Relaxed structures from a DFT study of Br on Se's site in free-standing monolayer InSe

They can include metastable forms and reference structures, such as a clean host or a free molecule. Learned potentials proposed many of the starting structures, and made any amorphous part.

A slab (BrIn72Se71, charge +1), relaxed in HSE06:
144
Lattice="24.2335 0 0 -12.1167 20.9868 0 0 0 21" pbc="T T F"
Se 0 2.332 7.836
Se 4.07 2.323 7.825
Se 20.164 2.323 7.825
Se -2.027 5.86 7.826
Se 2.027 5.86 7.826
Se -10.075 19.799 7.827
Se 10.075 19.799 7.827
Se 8.086 2.331 7.859
Se 12.117 2.331 7.862
Se 16.148 2.331 7.859
Se 6.065 5.833 7.861
Se 10.1 5.83 7.862
Se 14.134 5.831 7.862
Se 18.169 5.833 7.861
Se -4.042 9.335 7.859
Se 0 9.339 7.855
Se 4.043 9.335 7.859
Se 8.08 9.329 7.862
Se 12.117 9.328 7.864
Se 16.154 9.329 7.862
Se -6.057 12.826 7.862
Se -2.019 12.828 7.86
Se 2.02 12.828 7.86
Se 6.058 12.826 7.862
Se 10.097 12.823 7.862
Se 14.137 12.823 7.862
Se -8.073 16.317 7.859
Se -4.036 16.321 7.86
Se 0 16.323 7.861
Se 4.037 16.321 7.86
Se 8.074 16.316 7.859
Se 12.117 16.316 7.861
Se -6.048 19.815 7.854
Se -2.016 19.819 7.86
Se 2.017 19.819 7.86
Se 6.049 19.815 7.855
In 2.048 3.514 8.997
In 22.186 3.514 8.996
In 12.117 20.955 9
In 8.088 -0.001 9.112
In 12.117 0 9.117
In 16.146 -0.001 9.112
In 6.08 3.504 9.107
In 10.105 3.502 9.117
In 14.129 3.502 9.117
In 18.154 3.504 9.106
In 0 7.011 9.088
In 4.055 7.011 9.107
In 8.09 7.002 9.117
In 12.117 6.999 9.119
In 16.144 7.002 9.117
In 20.179 7.011 9.107
In -2.023 10.503 9.113
In 2.024 10.503 9.113
In 6.066 10.498 9.117
In 10.1 10.492 9.119
In 14.134 10.492 9.119
In 18.169 10.498 9.117
In -4.038 13.991 9.117
In 0 13.994 9.116
In 4.039 13.991 9.117
In 8.078 13.983 9.117
In 12.117 13.978 9.117
In 16.157 13.983 9.117
In -6.052 17.481 9.112
In -2.017 17.488 9.116
In 2.018 17.488 9.116
In 6.053 17.481 9.113
In 10.092 17.467 9.108
In 14.142 17.467 9.108
In -8.064 20.979 9.088
In 8.064 20.979 9.088
In 2.235 3.622 11.785
In 21.997 3.623 11.784
In 12.117 20.741 11.787
In 12.117 -0.001 11.916
In 6.096 3.505 11.911
In 10.107 3.502 11.917
In 14.127 3.502 11.917
In 18.137 3.505 11.91
In 0 7.007 11.885
In 4.064 7.024 11.911
In 8.091 7.003 11.917
In 12.117 6.999 11.919
In 16.143 7.003 11.916
In 20.17 7.025 11.911
In -2.02 10.501 11.912
In 2.021 10.501 11.912
In 6.067 10.499 11.917
In 10.1 10.492 11.919
In 14.134 10.492 11.919
In 18.167 10.499 11.917
In -4.038 13.991 11.917
In 0 13.994 11.915
In 4.039 13.992 11.917
In 8.077 13.982 11.917
In 12.117 13.977 11.917
In 16.157 13.981 11.917
In -6.052 17.484 11.911
In -2.017 17.488 11.915
In 2.018 17.488 11.915
In 6.053 17.484 11.911
In 10.085 17.453 11.911
In 14.149 17.453 11.911
In -8.067 20.981 11.885
In -4.031 20.984 11.911
In 4.032 20.984 11.911
In 8.068 20.981 11.886
Br 0 2.331 12.962
Se 4.039 2.331 13.158
Se 8.083 2.328 13.173
Se 12.117 2.33 13.174
Se 16.151 2.329 13.172
Se 20.195 2.331 13.158
Se -2.018 5.83 13.158
Se 2.019 5.83 13.158
Se 6.061 5.831 13.166
Se 10.099 5.83 13.175
Se 14.135 5.83 13.175
Se 18.173 5.831 13.166
Se -4.038 9.334 13.173
Se 0 9.316 13.158
Se 4.039 9.333 13.173
Se 8.079 9.328 13.175
Se 12.117 9.328 13.175
Se 16.155 9.329 13.175
Se -6.056 12.826 13.174
Se -2.018 12.824 13.171
Se 2.018 12.824 13.171
Se 6.057 12.826 13.174
Se 10.097 12.825 13.175
Se 14.137 12.825 13.175
Se -8.072 16.32 13.173
Se -4.039 16.325 13.171
Se 0 16.323 13.171
Se 4.04 16.325 13.171
Se 8.073 16.32 13.173
Se 12.117 16.321 13.167
Se -10.095 19.822 13.158
Se -6.068 19.826 13.159
Se -2.021 19.82 13.171
Se 2.021 19.82 13.17
Se 6.069 19.827 13.158
Se 10.096 19.822 13.157

A slab (BrIn72Se71, net moment 1 μB), relaxed in HSE06:
144
Lattice="24.2335 0 0 -12.1167 20.9868 0 0 0 21" pbc="T T F"
Se 0 2.332 7.834
Se 4.073 2.321 7.823
Se 20.161 2.321 7.824
Se -2.027 5.864 7.826
Se 2.027 5.865 7.824
Se -10.072 19.798 7.826
Se 10.072 19.798 7.828
Se 8.088 2.331 7.858
Se 12.117 2.33 7.862
Se 16.146 2.331 7.859
Se 6.066 5.834 7.86
Se 10.1 5.83 7.862
Se 14.133 5.83 7.862
Se 18.167 5.834 7.86
Se -4.043 9.337 7.859
Se 0 9.343 7.854
Se 4.043 9.337 7.859
Se 8.08 9.33 7.862
Se 12.117 9.328 7.863
Se 16.153 9.33 7.862
Se -6.057 12.826 7.862
Se -2.02 12.83 7.86
Se 2.02 12.83 7.86
Se 6.057 12.826 7.862
Se 10.096 12.823 7.862
Se 14.137 12.823 7.862
Se -8.072 16.316 7.859
Se -4.035 16.32 7.86
Se 0 16.323 7.86
Se 4.035 16.321 7.86
Se 8.072 16.316 7.86
Se 12.116 16.315 7.861
Se -6.045 19.813 7.852
Se -2.015 19.818 7.859
Se 2.015 19.818 7.859
Se 6.045 19.813 7.853
In 2.048 3.514 8.997
In 22.185 3.514 8.998
In 12.117 20.955 9.002
In 12.117 -0.001 9.116
In 16.145 -0.002 9.112
In 6.079 3.503 9.105
In 10.105 3.501 9.117
In 14.129 3.501 9.117
In 18.155 3.503 9.106
In 0 7.013 9.086
In 4.054 7.011 9.106
In 8.089 7.002 9.116
In 12.117 6.998 9.118
In 16.144 7.002 9.116
In 20.179 7.011 9.107
In -2.023 10.504 9.113
In 2.023 10.504 9.113
In 6.065 10.498 9.117
In 10.1 10.492 9.118
In 14.134 10.492 9.119
In 18.169 10.498 9.117
In -4.038 13.992 9.117
In 0 13.994 9.116
In 4.038 13.992 9.117
In 8.077 13.984 9.117
In 12.117 13.979 9.116
In 16.156 13.984 9.117
In -6.052 17.481 9.112
In -2.017 17.488 9.115
In 2.017 17.487 9.115
In 6.051 17.481 9.113
In 10.092 17.468 9.108
In 14.142 17.468 9.107
In -8.062 20.978 9.085
In -4.028 20.985 9.111
In 8.062 20.979 9.087
In 2.218 3.612 11.793
In 22.012 3.614 11.794
In 12.117 20.762 11.798
In 12.117 -0.001 11.918
In 6.096 3.504 11.911
In 10.106 3.501 11.919
In 14.127 3.501 11.919
In 18.136 3.504 11.912
In 0 7.008 11.887
In 4.063 7.025 11.913
In 8.09 7.003 11.918
In 12.116 6.999 11.92
In 16.143 7.003 11.918
In 20.17 7.026 11.913
In -2.021 10.502 11.914
In 2.021 10.501 11.914
In 6.065 10.5 11.919
In 10.1 10.492 11.92
In 14.133 10.492 11.92
In 18.168 10.5 11.919
In -4.038 13.992 11.919
In 0 13.994 11.917
In 4.038 13.992 11.919
In 8.076 13.982 11.92
In 12.117 13.978 11.918
In 16.157 13.982 11.919
In -6.052 17.484 11.913
In -2.017 17.488 11.916
In 2.017 17.488 11.917
In 6.052 17.484 11.914
In 10.084 17.454 11.914
In 14.149 17.454 11.913
In -8.066 20.981 11.886
In -4.031 20.984 11.913
In 4.031 20.984 11.913
In 8.067 20.981 11.887
Br -0.001 2.336 13.007
Se 4.042 2.33 13.157
Se 8.085 2.327 13.174
Se 12.116 2.329 13.176
Se 16.147 2.327 13.175
Se 20.19 2.331 13.159
Se -2.02 5.834 13.158
Se 2.019 5.833 13.157
Se 6.061 5.831 13.166
Se 10.099 5.83 13.175
Se 14.134 5.83 13.176
Se 18.171 5.832 13.166
Se -4.04 9.337 13.176
Se 0 9.319 13.16
Se 4.039 9.336 13.175
Se 8.079 9.329 13.176
Se 12.116 9.327 13.177
Se 16.154 9.329 13.176
Se -6.056 12.827 13.177
Se -2.018 12.826 13.173
Se 2.018 12.826 13.173
Se 6.056 12.827 13.177
Se 10.096 12.824 13.176
Se 14.137 12.824 13.176
Se -8.07 16.319 13.175
Se -4.038 16.324 13.172
Se 0 16.323 13.173
Se 4.037 16.324 13.173
Se 8.07 16.319 13.176
Se 12.117 16.319 13.168
Se -10.093 19.819 13.158
Se -6.066 19.825 13.16
Se -2.02 19.819 13.172
Se 2.02 19.819 13.172
Se 6.066 19.825 13.16
Se 10.094 19.82 13.158

A slab (BrIn72Se71, net moment 1 μB), relaxed in HSE06:
144
Lattice="24.2335 0 0 -12.1167 20.9868 0 0 0 21" pbc="T T F"
Se 20.103 2.271 7.573
Se -2.012 5.939 7.577
Se 8.061 2.331 7.743
Se 12.097 2.33 7.725
Se 16.122 2.326 7.705
Se 10.085 5.832 7.738
Se 14.122 5.832 7.712
Se 18.168 5.834 7.691
Se 0.008 9.347 7.733
Se 8.072 9.329 7.748
Se 12.107 9.333 7.732
Se 16.147 9.338 7.712
Se -4.05 9.36 7.705
Se -6.066 12.844 7.725
Se -2.02 12.84 7.73
Se 2.022 12.829 7.743
Se 10.092 12.829 7.747
Se 14.129 12.834 7.737
Se -8.085 16.337 7.742
Se -4.045 16.332 7.742
Se -0.003 16.325 7.74
Se 4.037 16.318 7.743
Se 12.109 16.328 7.749
Se -2.03 19.823 7.742
Se 2.007 19.815 7.729
Se 6.046 19.804 7.73
Se 4.008 2.337 7.798
Se -0.065 2.368 7.753
Se 2.015 5.813 7.788
Se 6.049 5.834 7.752
Se 4.037 9.32 7.757
Se 6.058 12.825 7.755
Se 8.083 16.328 7.756
Se -10.118 19.844 7.799
Se -6.07 19.828 7.755
Se 10.11 19.831 7.786
In 18.175 3.484 8.922
In 22.027 3.604 8.859
In -4.028 7.004 8.923
In 4.041 -0.001 9.03
In 8.074 0.003 9.002
In 12.112 0.002 8.987
In 16.144 0.003 8.972
In 20.167 0.028 8.964
In -0.02 0.071 9.012
In 1.947 3.479 9.012
In 6.057 3.507 9.007
In 10.089 3.498 8.988
In 14.122 3.5 8.97
In -0.038 7.005 8.968
In 4.038 6.995 9.02
In 8.075 6.998 9.001
In 12.114 6.998 8.98
In 16.152 6.997 8.953
In -2.028 10.502 8.974
In 2.017 10.501 9.001
In 6.055 10.492 9.007
In 10.094 10.494 8.997
In 14.133 10.494 8.98
In 18.165 10.505 8.97
In -8.082 13.998 8.987
In -4.043 13.994 8.986
In -0.002 13.994 8.993
In 4.035 13.993 9.004
In 8.077 13.993 9.006
In 12.113 13.991 8.999
In -6.062 17.491 9.002
In -2.021 17.49 8.995
In 2.017 17.49 8.992
In 6.051 17.487 8.999
In 10.097 17.488 9.018
In 14.128 17.484 9.005
In -1.985 3.49 11.683
In 18.2 3.491 11.725
In -4.024 6.984 11.726
In 12.126 0.002 11.786
In 16.158 0.009 11.772
In 20.192 0.045 11.767
In 2.113 3.515 11.82
In 6.111 3.504 11.803
In 10.116 3.498 11.787
In 14.143 3.499 11.769
In -0.041 6.979 11.771
In 4.045 6.997 11.819
In 8.083 7 11.801
In 12.122 6.997 11.78
In 16.157 6.995 11.751
In -6.057 10.489 11.768
In -2.026 10.489 11.774
In 2.015 10.492 11.798
In 6.057 10.493 11.807
In 10.098 10.493 11.796
In 14.138 10.488 11.779
In -8.068 13.975 11.786
In -4.036 13.983 11.786
In 0.001 13.989 11.792
In 4.037 13.993 11.803
In 8.077 13.992 11.806
In 12.115 13.983 11.799
In 14.158 17.438 11.801
In -6.048 17.478 11.801
In -2.012 17.485 11.793
In 2.023 17.491 11.792
In 6.059 17.496 11.796
In 10.1 17.481 11.817
In 12.152 20.891 11.821
In -8.05 20.971 11.825
In -4.024 20.983 11.802
Se 12.132 2.333 13.038
Se 16.168 2.343 13.007
Se 20.206 2.361 13.013
Se -2.043 5.817 13.02
Se 10.106 5.83 13.041
Se 14.145 5.832 13.021
Se 18.185 5.824 12.975
Se -4.044 9.316 13.009
Se -0.009 9.314 13.027
Se 12.12 9.325 13.04
Se 16.158 9.319 13.021
Se -6.053 12.813 13.038
Se -2.018 12.817 13.039
Se 14.141 12.817 13.04
Se -4.028 16.313 13.047
Se 0.006 16.321 13.046
Se -2.004 19.817 13.047
Se 2.03 19.825 13.038
Se 6.069 19.838 13.025
Se 4.106 2.329 13.069
Se 8.111 2.328 13.059
Se 1.994 5.829 13.056
Se 6.068 5.831 13.065
Se 4.033 9.328 13.063
Se 8.08 9.329 13.056
Se 2.017 12.824 13.053
Se 6.057 12.826 13.058
Se 10.097 12.822 13.055
Se -8.057 16.296 13.058
Se 4.041 16.328 13.052
Se 8.075 16.327 13.062
Se 12.121 16.312 13.064
Se -10.059 19.76 13.069
Se -6.033 19.806 13.069
Se 10.086 19.841 13.054
Br 0.386 2.102 13.427

A slab (BrIn72Se71, charge -1), relaxed in r2SCAN+rVV10:
144
Lattice="24.0428 0 0 -12.0214 20.8217 0 0 0 21" pbc="T T F"
Se 20.007 2.274 7.225
Se 9.968 19.658 7.223
Se 7.997 2.319 7.348
Se 12.01 2.31 7.325
Se 16.008 2.301 7.303
Se -1.977 5.789 7.275
Se 6.027 5.793 7.342
Se 10.031 5.791 7.338
Se 14.039 5.787 7.324
Se 18.049 5.774 7.317
Se 0.009 9.229 7.347
Se 4.004 9.237 7.347
Se 8.027 9.262 7.338
Se 12.038 9.264 7.335
Se 16.042 9.255 7.342
Se -2.016 12.709 7.341
Se 1.988 12.697 7.349
Se 6.001 12.716 7.324
Se 10.027 12.734 7.324
Se 14.032 12.735 7.342
Se -4.026 16.192 7.341
Se -0.028 16.179 7.337
Se 3.973 16.17 7.317
Se 7.993 16.183 7.303
Se 12.021 16.214 7.317
Se 1.966 19.648 7.317
Se 5.969 19.641 7.295
Se -9.999 19.685 7.274
Se -6.027 19.685 7.347
Se -2.035 19.665 7.349
Se 0.01 2.319 7.375
Se -4.003 9.236 7.353
Se -6.02 12.719 7.358
Se -8.028 16.207 7.353
Se 3.929 2.37 7.526
Se 2.013 5.688 7.527
In 8.001 20.813 8.548
In 7.987 0.009 8.633
In 18.058 3.431 8.553
In 10.015 3.472 8.607
In 14.026 3.466 8.59
In 21.971 3.469 8.619
In -3.961 6.893 8.6
In -0.032 6.919 8.647
In 8.027 6.948 8.616
In 12.043 6.946 8.605
In 16.058 6.928 8.6
In -5.995 10.399 8.629
In -1.995 10.39 8.617
In 1.998 10.383 8.633
In 6.01 10.407 8.606
In 10.034 10.427 8.605
In 14.043 10.421 8.613
In -8.016 13.901 8.629
In -4.012 13.878 8.618
In -0.015 13.865 8.615
In 3.995 13.866 8.604
In 8.011 13.884 8.59
In 12.025 13.912 8.6
In -2.025 17.347 8.615
In 1.982 17.339 8.599
In 5.987 17.339 8.575
In -10.036 17.415 8.6
In -6.024 17.369 8.617
In 9.997 17.393 8.552
In -8.049 20.805 8.647
In -0.02 20.819 8.604
In 3.984 20.807 8.575
In 11.986 20.762 8.615
In 6.02 3.498 8.652
In 4.036 6.935 8.652
In 1.861 3.388 8.877
In 18.081 3.427 11.339
In 10.005 17.415 11.338
In 7.95 20.785 11.35
In 3.949 0.035 11.429
In 7.978 0.012 11.42
In 23.743 0.43 11.388
In 22.264 2.996 11.392
In 6.097 3.518 11.423
In 10.053 3.475 11.391
In 14.048 3.465 11.373
In -3.88 6.774 11.388
In 0.001 6.874 11.429
In 16.081 6.924 11.383
In 4.092 6.993 11.423
In 8.056 6.965 11.401
In 12.063 6.952 11.388
In -5.973 10.373 11.414
In -1.995 10.375 11.401
In 1.996 10.374 11.42
In 6.033 10.439 11.391
In 10.048 10.441 11.388
In 14.055 10.428 11.399
In -8.029 13.933 11.414
In -4.016 13.876 11.402
In -0.019 13.861 11.4
In 3.993 13.863 11.389
In 8.021 13.904 11.373
In 12.033 13.935 11.383
In -2.031 17.345 11.4
In 1.979 17.337 11.385
In 5.982 17.329 11.359
In -6.038 17.377 11.401
In -10.099 17.545 11.387
In -0.023 20.818 11.389
In 3.973 20.808 11.359
In 2.025 3.483 11.728
Se 16.044 2.299 12.627
Se -1.904 5.488 12.598
Se 18.074 5.734 12.635
Se -3.97 9.147 12.642
Se 8.009 16.216 12.626
Se -8.089 16.281 12.642
Se 11.998 16.256 12.635
Se 5.95 19.63 12.634
Se 9.95 19.68 12.649
Se -10.225 19.899 12.596
Se 20.015 2.247 12.65
Se 4.169 2.325 12.729
Se 8.078 2.324 12.698
Se 12.049 2.312 12.662
Se 6.08 5.824 12.717
Se 10.062 5.795 12.663
Se 14.061 5.779 12.653
Se 2.095 5.92 12.729
Se -0.01 9.216 12.692
Se 16.045 9.238 12.671
Se 4.048 9.305 12.698
Se 8.046 9.287 12.663
Se 12.045 9.268 12.663
Se -6.023 12.717 12.666
Se -2.02 12.7 12.674
Se 1.99 12.707 12.669
Se 6.023 12.75 12.661
Se 14.019 12.747 12.671
Se 10.031 12.758 12.653
Se -4.037 16.193 12.674
Se -0.023 16.181 12.666
Se 3.982 16.177 12.654
Se -6.049 19.676 12.692
Se -2.026 19.662 12.669
Se 1.976 19.652 12.654
Br 0.622 2.675 13.777

A slab (BrIn72Se71, charge -1), relaxed in r2SCAN+rVV10:
144
Lattice="24.0428 0 0 -12.0214 20.8217 0 0 0 21" pbc="T T F"
Se -0.194 2.201 7.536
Se 15.981 2.31 7.948
Se 19.943 2.294 7.871
Se -1.998 5.809 7.922
Se 18.013 5.791 7.938
Se 7.988 16.155 7.948
Se 12.019 16.174 7.938
Se 5.96 19.635 7.922
Se 9.955 19.593 7.872
Se -9.993 19.657 7.923
Se 3.983 2.333 7.973
Se 7.971 2.333 8.018
Se 11.984 2.319 8.008
Se 2.009 5.752 7.974
Se 9.994 5.778 8.034
Se 14.005 5.786 7.982
Se 4.003 9.211 8.013
Se 7.998 9.235 8.033
Se 12.008 9.246 7.999
Se -4.006 9.259 7.955
Se 0.012 9.26 7.991
Se 16.022 9.257 7.969
Se -6.011 12.724 7.969
Se -2.004 12.724 7.969
Se 2 12.704 8.003
Se 5.998 12.689 8.007
Se 10.01 12.705 7.982
Se 14.024 12.716 7.969
Se -8.009 16.193 7.956
Se -4.008 16.194 7.97
Se -0.011 16.189 7.978
Se 3.986 16.172 7.971
Se -5.999 19.672 7.993
Se -2.023 19.673 8.004
Se 1.973 19.658 7.972
Se 5.983 5.768 8.119
In 23.997 0.049 9.005
In 22.059 3.406 9.004
In 7.984 20.804 9.146
In 4.005 0.053 9.232
In 1.705 3.297 9.228
In 17.996 3.47 9.199
In 0.045 6.911 9.231
In 16.021 6.939 9.237
In 20.037 6.931 9.207
In -6.006 10.407 9.237
In -1.994 10.405 9.243
In -8.015 13.886 9.238
In -4.004 13.883 9.243
In 12.017 13.875 9.238
In 1.992 17.344 9.248
In 5.996 17.334 9.222
In 10 17.32 9.199
In -6.011 17.362 9.245
In 14.018 17.357 9.207
In 3.985 20.817 9.222
In 7.999 0.041 9.285
In 12.003 0.001 9.268
In 9.959 3.453 9.298
In 13.998 3.469 9.253
In 7.995 6.929 9.336
In 12.004 6.932 9.279
In 2.031 10.378 9.283
In 5.968 10.369 9.297
In 10.002 10.4 9.279
In 14.019 10.407 9.252
In -0.003 13.873 9.255
In 4 13.864 9.267
In 8.001 13.858 9.253
In -2.013 17.353 9.255
In 5.895 3.454 9.398
In 3.936 6.855 9.392
In 3.068 4.083 11.552
In 22.007 3.505 11.8
In 12.036 20.776 11.801
In 20.039 0.001 11.929
In 16.036 0.001 12.007
In 4.03 0.086 12.018
In 14.046 3.472 12.035
In 18.038 3.476 11.981
In -3.989 6.935 11.989
In 0.086 6.916 12.017
In 16.04 6.94 12.022
In -5.998 10.407 12.022
In -1.985 10.41 12.024
In 14.03 10.413 12.036
In -8.011 13.893 12.022
In -4 13.885 12.027
In -0.001 13.883 12.038
In 8.026 13.898 12.035
In 12.027 13.891 12.022
In -2.001 17.348 12.039
In -10.013 17.37 11.99
In -6.002 17.368 12.026
In 2.006 17.352 12.033
In 6.016 17.356 12.007
In 10.026 17.353 11.981
In 8.026 0.017 12.078
In 12.028 0 12.052
In 10.036 3.457 12.087
In 8.03 6.949 12.114
In 12.029 6.938 12.063
In 2.026 10.41 12.077
In 6.009 10.431 12.086
In 10.02 10.418 12.062
In 4.011 13.886 12.051
In 6.11 3.414 12.179
In 4.009 7.049 12.174
Br -0.013 2.306 13.115
Se 20.086 2.322 13.185
Se -1.982 5.721 13.205
Se -10.06 19.715 13.205
Se 10.05 19.704 13.186
Se 12.073 2.308 13.333
Se 16.065 2.311 13.288
Se 14.053 5.784 13.316
Se 18.053 5.777 13.275
Se -3.996 9.236 13.287
Se -0.008 9.249 13.303
Se 12.037 9.263 13.327
Se 16.041 9.253 13.301
Se -6.01 12.724 13.294
Se -2.008 12.724 13.309
Se 1.998 12.749 13.326
Se 10.032 12.748 13.316
Se 14.031 12.734 13.301
Se 6.032 12.77 13.332
Se -8.024 16.213 13.288
Se -4.009 16.19 13.309
Se 0.006 16.197 13.314
Se 4.021 16.214 13.306
Se 8.031 16.226 13.288
Se 12.026 16.215 13.276
Se -1.983 19.646 13.328
Se -6.019 19.66 13.305
Se 2.029 19.666 13.306
Se 6.04 19.682 13.259
Se 4.047 2.28 13.406
Se 1.993 5.833 13.404
Se 6.043 5.802 13.383
Se 10.054 5.78 13.363
Se 8.029 9.287 13.362
Se 8.14 2.264 13.464
Se 4.027 9.383 13.46

A slab (BrIn72Se71, charge -1), relaxed in HSE06:
144
Lattice="24.2335 0 0 -12.1167 20.9868 0 0 0 21" pbc="T T F"
Se 20.163 2.29 7.239
Se 10.045 19.814 7.239
Se 8.065 2.336 7.349
Se 12.106 2.327 7.327
Se 16.135 2.318 7.31
Se -1.993 5.835 7.294
Se 6.076 5.84 7.345
Se 10.112 5.837 7.34
Se 14.151 5.832 7.33
Se 18.193 5.82 7.331
Se 8.092 9.337 7.34
Se 12.135 9.338 7.34
Se 6.048 12.818 7.327
Se 10.107 12.837 7.331
Se -0.031 16.305 7.343
Se 4.003 16.298 7.321
Se 8.056 16.312 7.311
Se 12.117 16.343 7.332
Se -10.079 19.841 7.293
Se 1.98 19.802 7.321
Se 6.014 19.795 7.301
Se 0.024 2.346 7.38
Se -4.035 9.307 7.369
Se 0.007 9.302 7.361
Se 4.036 9.314 7.351
Se 16.17 9.328 7.353
Se -6.068 12.82 7.37
Se -2.034 12.808 7.352
Se 2.001 12.798 7.353
Se 14.144 12.837 7.353
Se -8.094 16.336 7.369
Se -4.061 16.318 7.352
Se -6.076 19.839 7.359
Se -2.052 19.818 7.353
Se 3.968 2.387 7.529
Se 2.032 5.74 7.53
In 18.196 3.458 8.543
In 10.074 17.528 8.543
In 8.057 20.975 8.539
In 8.052 0.008 8.616
In 6.073 3.525 8.633
In 10.096 3.499 8.586
In 14.136 3.492 8.573
In 22.155 3.489 8.604
In -3.994 6.947 8.596
In -0.026 6.973 8.64
In 4.07 6.994 8.634
In 8.093 7.004 8.595
In 12.138 7.001 8.587
In 16.183 6.983 8.588
In -6.044 10.482 8.62
In -2.012 10.473 8.61
In 2.014 10.467 8.618
In 6.059 10.491 8.587
In 10.113 10.509 8.587
In 14.153 10.503 8.601
In -8.08 14.009 8.62
In -4.045 13.987 8.61
In -0.017 13.974 8.602
In 4.025 13.975 8.586
In 8.073 13.993 8.574
In 12.12 14.021 8.589
In -6.073 17.505 8.609
In -2.043 17.483 8.601
In 1.995 17.475 8.581
In 6.031 17.474 8.56
In -10.116 17.552 8.596
In 12.08 20.939 8.603
In -8.11 20.975 8.638
In -0.021 20.983 8.586
In 4.013 20.971 8.56
In 1.893 3.424 8.863
In 18.211 3.452 11.343
In 10.076 17.543 11.343
In 3.977 0.034 11.434
In 8.044 0.01 11.417
In 23.91 0.42 11.392
In 22.415 3.008 11.393
In 6.155 3.543 11.417
In 10.134 3.503 11.384
In 14.154 3.491 11.37
In -3.916 6.828 11.397
In -0.001 6.925 11.435
In 8.121 7.021 11.394
In 12.157 7.007 11.384
In 16.205 6.978 11.386
In 4.126 7.056 11.418
In -6.023 10.456 11.419
In -2.013 10.456 11.408
In 2.012 10.46 11.418
In 6.081 10.522 11.385
In 10.127 10.523 11.384
In 14.164 10.509 11.4
In -8.093 14.041 11.418
In -4.05 13.985 11.408
In -0.022 13.97 11.4
In 4.023 13.973 11.384
In 8.081 14.01 11.37
In 12.126 14.043 11.386
In -6.088 17.513 11.407
In -2.049 17.481 11.399
In 1.992 17.473 11.38
In 6.025 17.463 11.357
In -10.181 17.679 11.397
In 8.003 20.944 11.355
In -0.024 20.982 11.384
In 4 20.97 11.357
In 2.081 3.533 11.727
Se 12.141 2.328 12.636
Se 16.159 2.313 12.606
Se 20.153 2.257 12.635
Se -1.924 5.532 12.578
Se 10.141 5.841 12.636
Se 14.168 5.823 12.629
Se 18.211 5.777 12.619
Se -4.005 9.222 12.627
Se 12.138 9.34 12.64
Se 8.109 9.359 12.636
Se 2.005 12.81 12.646
Se 6.067 12.848 12.636
Se 10.107 12.856 12.63
Se -0.025 16.309 12.643
Se 4.009 16.303 12.629
Se 8.063 16.336 12.606
Se -8.152 16.405 12.627
Se 12.089 16.381 12.619
Se -2.04 19.816 12.645
Se 1.987 19.805 12.629
Se 5.988 19.78 12.614
Se 10.012 19.822 12.634
Se -10.308 20.053 12.577
Se 4.219 2.343 12.711
Se 8.147 2.341 12.672
Se 6.13 5.871 12.686
Se 2.119 5.979 12.712
Se -0.007 9.291 12.671
Se 16.169 9.31 12.651
Se 4.081 9.383 12.673
Se -6.071 12.818 12.65
Se -2.036 12.801 12.656
Se 14.128 12.846 12.651
Se -4.068 16.321 12.655
Se -6.094 19.833 12.67
Br 0.675 2.718 13.761
